Relaxed structures: Ag4SiGeSe6

In Ag4SiGeSe6, a fraction x of the Se atoms was replaced by S. Every composition used one cell of 12 atoms with 6 of these sites, and the atoms and the lattice relaxed.

Ag4SiGeSe6 (Cm), relaxed in HISS:
{"group": "Cm", "cell": {"a": 7.409, "b": 12.259, "c": 7.41, "beta": 116.34}, "sites": [["Ag", "4b", 0.4955, 0.3441, 0.5017], ["Ag", "4b", 0.4966, 0.1594, 0.006], ["Ge", "2a", 0.4794, 0, 0.5203], ["Se", "2a", 0.3421, 0, 0.1451], ["Se", "2a", 0.3544, 0.5, 0.6586], ["Se", "4b", 0.3865, 0.1603, 0.6141], ["Se", "4b", 0.3893, 0.3468, 0.1101], ["Si", "2a", 0.4828, 0.5, 0.0177]]}

Ag4SiGeSe5S (Cm), relaxed in PBEsol:
{"group": "Cm", "cell": {"a": 7.189, "b": 11.99, "c": 7.214, "beta": 113.18}, "sites": [["Ag", "4b", 0.4942, 0.3409, 0.4925], ["Ag", "4b", 0.4995, 0.1425, 0.0102], ["Ge", "2a", 0.4803, 0, 0.5148], ["S", "2a", 0.3335, 0, 0.1444], ["Se", "2a", 0.3665, 0.5, 0.6568], ["Se", "4b", 0.3807, 0.1643, 0.6238], ["Se", "4b", 0.3861, 0.3393, 0.1087], ["Si", "2a", 0.4934, 0.5, 0.0191]]}

Ag4SiGeSe2S4 (Cm), relaxed in PBEsol:
{"group": "Cm", "cell": {"a": 7.066, "b": 11.663, "c": 7.068, "beta": 113.19}, "sites": [["Ag", "4b", 0.0019, 0.1675, 0.4962], ["Ag", "4b", 0.0021, 0.3296, 0.9992], ["Ge", "2a", 0.4761, 0, 0.524], ["S", "4b", 0.3803, 0.161, 0.6201], ["S", "4b", 0.3831, 0.3468, 0.1164], ["Se", "2a", 0.3451, 0, 0.1385], ["Se", "2a", 0.3612, 0.5, 0.6559], ["Si", "2a", 0.4772, 0.5, 0.0234]]}

Ag4SiGeSe2S4 (Cm), relaxed in HISS:
{"group": "Cm", "cell": {"a": 7.213, "b": 11.832, "c": 7.214, "beta": 116.09}, "sites": [["Ag", "4b", 0.0008, 0.3303, 0.0028], ["Ag", "4b", 0.4977, 0.3329, 0.4984], ["Ge", "2a", 0.4761, 0, 0.5237], ["S", "4b", 0.3848, 0.1557, 0.615], ["S", "4b", 0.389, 0.3512, 0.1112], ["Se", "2a", 0.3423, 0, 0.1456], ["Se", "2a", 0.354, 0.5, 0.6585], ["Si", "2a", 0.4777, 0.5, 0.0227]]}

Ag4SiGeSeS5 (Cm), relaxed in PBEsol:
{"group": "Cm", "cell": {"a": 7.002, "b": 11.607, "c": 7.024, "beta": 114.37}, "sites": [["Ag", "4b", 0.4962, 0.3303, 0.49], ["Ag", "4b", 0.4993, 0.1559, 0.0099], ["Ge", "2a", 0.4747, 0, 0.5215], ["S", "2a", 0.3394, 0, 0.1469], ["S", "4b", 0.382, 0.1603, 0.6225], ["S", "4b", 0.3868, 0.3451, 0.1082], ["Se", "2a", 0.3647, 0.5, 0.6511], ["Si", "2a", 0.4872, 0.5, 0.0248]]}

Ag4SiGeS6 (Cm), relaxed in HISS:
{"group": "Cm", "cell": {"a": 7.101, "b": 11.71, "c": 7.102, "beta": 117.9}, "sites": [["Ag", "4b", 0.4917, 0.3437, 0.5023], ["Ag", "4b", 0.4964, 0.1597, 0.0093], ["Ge", "2a", 0.4795, 0, 0.5201], ["S", "2a", 0.3387, 0, 0.1483], ["S", "2a", 0.3513, 0.5, 0.6621], ["S", "4b", 0.389, 0.157, 0.6112], ["S", "4b", 0.3936, 0.3505, 0.1063], ["Si", "2a", 0.4837, 0.5, 0.0169]]}
